Relaxed structures: amorphous Si59Al29Y12 oxide

A learned potential made each cell by melting and quenching, and set its density. DFT then relaxed only the atoms.

A cell of the glass (Al8O52Si17Y4), relaxed in r2SCAN:
81
Lattice="10.4638 0 0 0 10.4638 0 0 0 10.4638" pbc="T T T"
O 3.804 3.938 0.075
O 1.444 2.594 0.536
Si 6.721 9.347 0.681
Al 10.155 5.169 0.862
O 10.137 6.964 0.864
O 6.557 5.11 1.188
O 7.888 8.326 1.165
O 5.237 8.911 1.228
O 2.584 8.186 1.297
Al 6.752 1.991 1.37
O 6.91 0.26 1.481
Al 1.448 9.562 1.466
O 4.424 6.516 1.724
Si 9.34 8.001 1.822
Si 4.05 8.05 1.911
Si 1.568 1.991 2.048
O 2.21 0.515 2.058
O 5.187 1.987 2.24
O 8.07 2.675 2.186
O 10.337 9.251 2.227
Si 5.532 5.537 2.345
O 9.991 4.494 2.445
O 0.123 1.974 2.753
O 2.614 2.973 2.79
Si 9.403 3.083 2.975
Si 4.165 2.87 3.156
O 4.612 4.439 3.168
O 9.149 7.552 3.378
O 4.037 8.671 3.442
Y 5.392 0.139 3.715
O 6.156 6.226 3.689
Al 10.242 8.865 4.249
O 1.517 8.954 4.28
O 4.289 1.987 4.511
O 8.999 3.082 4.568
O 6.415 3.702 4.626
Si 3.008 8.819 4.796
O 6.857 9.191 4.807
O 9.304 10.21 4.884
O 7.107 1.24 4.952
Al 5.447 5.083 5.047
Y 7.768 7.089 5.051
Si 7.556 2.825 5.284
O 3.699 10.167 5.396
Si 7.838 10.321 5.484
O 3.239 7.504 5.678
O 9.84 7.847 5.775
O 3.971 5.02 6.021
O 1.377 5.608 6.043
Al 3.573 1.418 6.052
O 2.019 2.148 6.244
O 6.48 5.85 6.283
O 8.995 5.437 6.41
Si 2.888 6.132 6.512
O 7.54 3.142 6.868
Si 0.071 5.212 6.912
O 7.612 10.325 7.093
Al 7.526 4.842 7.266
O 4.556 1.787 7.405
O 0.149 3.709 7.438
Si 9.942 7.854 7.374
Si 1.313 2.567 7.608
O 0.575 8.874 7.922
O 8.43 8.077 7.969
O 0.033 6.436 8.072
O 2.87 6.476 8.09
O 0.749 1.322 8.388
Si 7.915 9.569 8.494
O 2.376 3.373 8.616
Y 4.83 3.369 8.657
O 6.73 4.905 8.862
Al 0.286 10.288 8.988
O 9.054 10.278 9.336
O 6.65 9.404 9.519
Y 1.598 7.309 9.617
Si 2.249 3.784 10.228
O 1.164 9.503 10.241
O 6.601 2.869 10.317
Si 7.264 4.385 10.333
O 8.836 4.586 10.358
O 1.288 5.113 10.457

A cell of the glass (Al9O52Si17Y3), relaxed in r2SCAN:
81
Lattice="10.4267 0 0 0 10.4267 0 0 0 10.4267" pbc="T T T"
O 8.205 5.118 0.212
O 6.434 7.505 0.183
O 2.383 8.311 0.224
O 6.503 1.48 0.383
Al 6.623 5.723 0.375
O 1.877 0.627 0.485
Si 9.633 4.457 0.463
O 5.104 4.543 0.598
O 10.179 9.157 0.636
O 9.4 2.864 0.734
O 2.88 3.006 1.111
Al 7.423 0.242 1.169
Al 1.358 9.417 1.159
O 2.91 5.648 1.379
Si 3.67 4.283 1.635
Al 2.91 7.315 1.633
Si 6.013 7.94 1.708
O 10.341 5.128 1.769
Al 2.193 1.59 2.074
O 4.472 7.988 2.066
O 6.525 6.319 2.168
O 6.837 9.268 2.176
Si 9.527 2.302 2.261
O 8.494 0.999 2.422
O 0.599 2.019 2.61
O 1.526 7.804 2.672
O 1.683 10.175 2.745
O 4.151 4.12 3.163
O 9.069 3.476 3.294
Si 9.837 4.931 3.323
O 3.36 1.614 3.369
Si 7.067 5.816 3.641
O 8.653 6.033 3.647
Si 1.236 8.989 3.763
O 6.724 4.304 4.019
Si 3.743 2.897 4.219
O 10.19 9.244 4.439
O 0.481 5.084 4.459
O 6.258 6.862 4.533
Y 8.286 10.329 4.498
O 5.098 2.567 5.078
O 2.089 8.831 5.155
O 2.644 3.4 5.258
Si 6.453 3.351 5.298
O 2.822 6.23 5.463
O 7.566 2.168 5.57
Al 1.778 4.842 5.571
Si 6.006 7.873 5.738
O 6.928 9.168 5.682
O 4.462 8.238 5.941
Si 2.935 7.69 6.032
O 9.222 0.527 6.417
O 6.429 4.359 6.578
Y 0.456 9.5 6.94
Si 8.464 1.866 6.973
O 6.48 7.023 7.085
O 9.467 3.057 7.207
O 1.117 4.781 7.248
O 2.14 7.887 7.448
Si 6.943 5.527 7.543
O 8.507 5.611 7.739
Al 9.88 4.589 7.815
O 7.491 1.711 8.241
O 9.561 8.652 8.387
O 2.127 10.153 8.477
O 5.421 0.204 8.726
Y 6.352 8.771 8.705
O 1.785 2.378 8.811
Al 1.814 4.086 8.758
O 5.22 2.808 8.93
O 4.483 8.018 8.856
Al 2.909 8.574 8.943
O 3.39 4.75 8.956
O 6.102 5.291 8.972
O 10.293 0.56 9.155
Si 6.17 1.507 9.219
Si 1.469 0.941 9.359
Si 4.822 4.259 9.39
O 0.157 4.579 9.53
Si 9.505 9.607 9.686
O 7.959 9.879 10.091

A cell of the glass (Al8O52Si17Y4), relaxed in r2SCAN:
81
Lattice="10.4638 0 0 0 10.4638 0 0 0 10.4638" pbc="T T T"
O 2.137 3.244 0.27
O 1.683 7.03 0.568
Al 8.074 8.418 0.808
Si 5.318 7.271 1.055
O 4.622 3.112 1.171
O 2.173 0.182 1.291
O 5.5 5.597 1.339
O 8.203 2.183 1.401
O 9.118 7.203 1.458
O 6.595 8.022 1.62
O 8.39 9.934 1.602
O 4.012 7.61 1.942
Al 2.581 6.68 1.998
Si 4.645 4.445 2.098
Si 8.696 0.834 2.277
O 3.11 4.939 2.379
O 10.31 1.038 2.455
Si 1.308 0.28 2.597
O 9.642 4.959 2.579
Si 8.984 6.452 2.826
Y 7.748 3.8 3.133
Y 1.043 4.309 3.398
O 1.513 6.517 3.419
O 1.174 9.387 3.43
O 5.402 3.934 3.477
O 7.857 1.214 3.63
O 2.092 1.41 3.556
O 7.592 6.036 3.637
O 9.552 7.406 4.056
Al 0.777 7.91 4.205
O 9.83 3.494 4.689
O 6.148 9.578 5.092
Al 7.462 0.476 5.171
Si 2.175 1.379 5.156
O 7.35 3.364 5.223
Y 7.677 7.724 5.271
O 2.021 3.034 5.41
O 8.826 9.714 5.441
O 3.676 0.841 5.622
Y 5.25 3.194 5.573
O 0.912 0.612 5.804
Si 8.832 3.155 5.891
O 0.952 7.949 5.935
Si 5.063 10.366 6.114
O 6.09 1.217 6.182
O 8.877 1.496 6.196
Si 9.894 0.173 6.289
O 1.047 5.401 6.452
Si 1.903 4.051 6.755
O 3.539 4.292 6.782
Si 0.481 6.895 7.038
O 9.26 7.04 7.166
O 8.843 3.928 7.262
O 4.722 9.443 7.349
O 5.941 4.356 7.41
O 6.811 7.641 7.379
O 4.305 6.506 7.749
O 10.016 10.023 7.745
O 1.378 3.239 7.974
Si 4.512 4.963 7.976
Al 5.151 7.95 8.245
Al 7.509 4.235 8.354
Si 8.057 7.205 8.4
O 1.062 7.119 8.51
O 7.77 5.779 9.038
O 4.129 4.205 9.328
Si 10.21 10.397 9.31
O 1.03 0.969 9.428
O 7.301 2.927 9.467
O 8.188 8.346 9.502
O 2.649 9.07 9.453
Al 0.942 2.785 9.581
O 3.763 1.484 9.678
O 8.912 0.782 9.751
Si 1.453 8.037 9.82
O 5.227 7.64 9.943
Al 2.613 0.229 10.088
O 9.846 3.216 10.11
O 0.173 9.074 10.119
Si 8.544 2.304 10.232
Si 3.681 2.961 10.319

A cell of the glass (Al9O52Si17Y3), relaxed in r2SCAN:
81
Lattice="10.4267 0 0 0 10.4267 0 0 0 10.4267" pbc="T T T"
O 7.372 3.944 0.18
Si 0.831 2.522 0.451
O 9.671 2.764 0.495
Si 3.585 6.483 0.491
O 7.186 6.672 0.594
O 4.884 5.485 0.744
Al 9.06 6.671 0.65
O 1.221 0.989 0.824
O 4.323 7.87 0.861
Al 3 0.56 0.999
Si 8.575 3.753 1.198
O 1.434 3.596 1.515
Si 7.314 10.12 1.535
Al 5.784 7.23 1.635
O 2.487 6.032 1.664
Y 0.212 9.359 1.701
O 6.474 1.071 1.767
O 9.232 5.143 1.762
O 3.65 1.94 1.871
O 8.823 10.275 2.049
O 9.842 7.393 2.187
O 6.478 8.971 2.375
O 2.654 9.916 2.372
Si 1.953 4.765 2.472
O 8.032 3.081 2.573
Si 6.837 2.104 2.946
Si 3.921 2.648 3.251
O 5.445 6.938 3.348
Al 9.737 6.113 3.404
O 5.504 2.893 3.46
O 3.102 4.074 3.487
O 0.924 5.28 3.658
Al 5.692 8.511 3.914
Al 2.892 10.311 4.048
O 7.398 1.243 4.2
O 3.343 1.679 4.535
O 8.476 5.464 4.537
O 1.374 9.703 4.66
O 10.053 7.536 4.801
O 4.441 9.641 4.767
Si 0.783 8.464 5.501
O 6.567 8.862 5.473
Y 2.204 5.267 5.653
Si 7.423 1.599 5.76
Si 7.813 4.801 5.842
O 7.658 3.194 5.989
O 1.971 7.48 5.977
O 6.374 5.544 6.103
Si 5.43 9.873 6.161
O 5.985 0.986 6.285
Al 3.491 2.279 6.345
Y 8.286 7.677 6.266
O 8.593 0.731 6.429
O 4.52 3.692 6.433
O 1.981 3.23 6.712
O 10.211 9.144 6.687
O 8.744 5.549 7.044
O 3.811 6.088 6.974
Si 5.109 5.073 7.108
O 3.334 0.866 7.287
Si 9.79 0.174 7.36
O 0.566 1.219 7.381
O 0.969 5.893 7.573
O 4.905 9.38 7.585
Si 0.948 2.705 7.88
O 10.076 3.655 7.888
Al 2.484 7.097 7.93
Si 9.992 5.266 8.153
O 7.891 8.294 8.192
O 2.457 8.842 8.2
Si 3.525 10.037 8.335
O 5.755 5.046 8.557
O 9.272 10.411 8.86
O 1.507 2.763 9.399
Si 8.42 9.135 9.443
O 2.843 6.445 9.517
O 9.581 5.778 9.587
O 3.618 0.149 9.852
Al 6.325 5.236 10.189
O 9.494 8.347 10.376
O 7.235 9.714 10.393

A cell of the glass (Al8O52Si17Y4), relaxed in r2SCAN:
81
Lattice="10.4638 0 0 0 10.4638 0 0 0 10.4638" pbc="T T T"
Si 1.005 0.324 0.044
O 6.354 2.647 0.227
O 1.517 4.22 0.349
O 7.469 5.014 0.349
Si 5.045 1.706 0.364
Si 7.726 3.416 0.444
Al 1.097 5.912 0.426
O 8.6 7.499 0.38
O 3.794 2.608 0.687
O 10.303 9.91 0.702
O 3.015 6.565 0.872
O 2.229 0.516 1.128
Al 2.105 2.713 1.054
Al 9.758 8.399 1.249
O 5.336 0.548 1.483
O 0.498 7.006 1.786
O 8.336 2.962 1.864
O 4.96 7.59 2.217
Si 3.366 7.354 2.252
O 2.623 8.734 2.602
O 1.573 2.924 2.667
Al 2.6 10.457 2.755
O 9.529 8.493 3.027
Si 5.572 0.459 3.092
Si 10.339 7.073 3.345
Si 7.951 2.613 3.428
O 6.664 1.587 3.516
O 3.017 6.295 3.469
Si 5.861 7.871 3.53
O 6.169 9.472 3.533
O 9.583 5.727 3.63
O 7.054 6.852 3.572
O 4.035 0.602 3.731
O 1.354 0.611 3.926
O 9.334 1.802 3.909
Al 0.577 2.33 3.859
O 7.616 3.945 4.24
Al 8.007 5.648 4.401
O 0.645 7.574 4.723
Y 9.916 10.019 4.678
Si 3.755 6.291 4.912
O 4.855 7.567 4.863
O 4.285 4.893 5.411
O 0.996 2.93 5.512
O 8.095 9.994 5.632
Y 2.612 1.2 5.784
O 8.164 6.418 5.978
O 2.763 6.882 6.112
Si 1.116 6.912 6.184
O 0.498 5.437 6.364
O 0.659 0.155 6.507
Si 0.224 3.823 6.709
O 9.137 3.352 6.82
O 2.951 9.766 6.952
O 5.86 0.105 7.071
O 4.105 2.164 7.081
Si 7.491 10.076 7.083
O 0.775 8.112 7.23
O 5.856 6.418 7.295
Si 7.414 6.859 7.3
Y 4.721 8.407 7.267
Y 4.842 4.454 7.429
Si 1.411 9.6 7.531
O 7.206 8.515 7.564
O 6.464 2.693 7.821
Si 5.346 1.479 7.859
O 8.234 0.665 8.033
Al 8.242 2.427 8.002
O 0.867 3.519 8.138
O 8.15 6.235 8.578
O 3.826 5.341 9.001
O 3.969 7.987 9.132
O 1.361 10.105 9.067
O 4.963 0.994 9.349
O 1.582 6.751 9.43
Si 3.185 6.676 9.616
O 8.772 3.017 9.652
Al 0.191 3.583 9.749
Si 8.515 6.072 10.135
O 9.947 5.295 10.231
O 0.726 1.932 10.383

A cell of the glass (Al9O52Si17Y3), relaxed in r2SCAN:
81
Lattice="10.4267 0 0 0 10.4267 0 0 0 10.4267" pbc="T T T"
O 10.135 4.47 0.04
Si 3.787 1.503 0.099
Si 9.751 6.035 0.085
O 8.743 9.917 0.319
Si 5.546 7.582 0.439
Al 1.556 8.254 0.463
O 6.217 9.139 0.462
O 2.664 2.593 0.713
Y 8.405 2.843 0.654
O 0.853 9.809 0.788
O 6.717 6.469 0.854
O 4.19 7.536 1.224
O 4.276 0.519 1.255
O 2.603 4.99 1.722
O 9.253 6.498 1.661
O 7.774 4.369 2.001
Al 5.572 10.109 2.019
Si 7.681 5.924 2.091
O 1.634 7.403 2.083
Si 2.462 3.451 2.16
O 6.779 0.871 2.337
Al 3.223 6.516 2.31
O 0.924 2.958 2.532
O 8.968 1.957 2.726
Al 0.137 7.033 3.042
O 5.602 8.902 3.272
O 3.386 3.17 3.405
O 7.107 6.703 3.351
Si 0.019 2.031 3.463
Si 7.688 1.273 3.588
O 4.37 6.56 3.639
O 0.49 0.502 3.752
O 9.993 8.458 3.799
Si 5.701 7.424 3.906
O 0.057 5.753 4.145
O 8.386 0.045 4.39
Si 9.897 9.869 4.481
O 6.945 2.26 4.584
O 10.016 2.593 4.912
Al 3.241 3.659 5.095
O 7.151 4.667 5.502
O 6.158 7.328 5.505
O 4.82 3.503 5.708
O 2.426 5.132 5.652
O 2.066 2.547 5.766
Si 6.37 3.224 5.769
Al 10.348 5.687 5.851
Si 7.185 6.146 6.102
O 10.24 9.788 6.123
Si 0.564 2.825 6.179
O 8.753 6.585 6.284
O 10.42 4.175 6.834
O 0.88 6.707 6.996
Si 2.367 5.877 7.095
O 6.715 2.58 7.198
O 3.614 6.857 7.202
Si 0.661 0.084 7.321
O 2.156 9.945 7.299
O 0.403 1.695 7.418
O 6.508 6.184 7.583
Al 5.069 7.52 7.748
Y 9.522 7.84 8.035
O 4.653 9.228 8.067
O 2.261 4.833 8.352
O 7.633 8.928 8.582
Si 3.175 9.647 8.574
O 10.373 9.93 8.7
Al 6.291 2.492 8.85
Y 1.25 3.319 9.312
Al 6.866 5.688 9.297
O 2.982 0.683 9.356
O 8.556 6.285 9.424
O 5.425 6.921 9.416
O 7.115 1.081 9.638
O 7.049 3.953 9.594
O 2.631 8.516 9.57
O 4.8 2.423 9.711
Si 7.399 9.912 9.811
O 0.344 7.191 10.051
O 10.185 1.696 10.244
Si 10.2 0.083 10.299
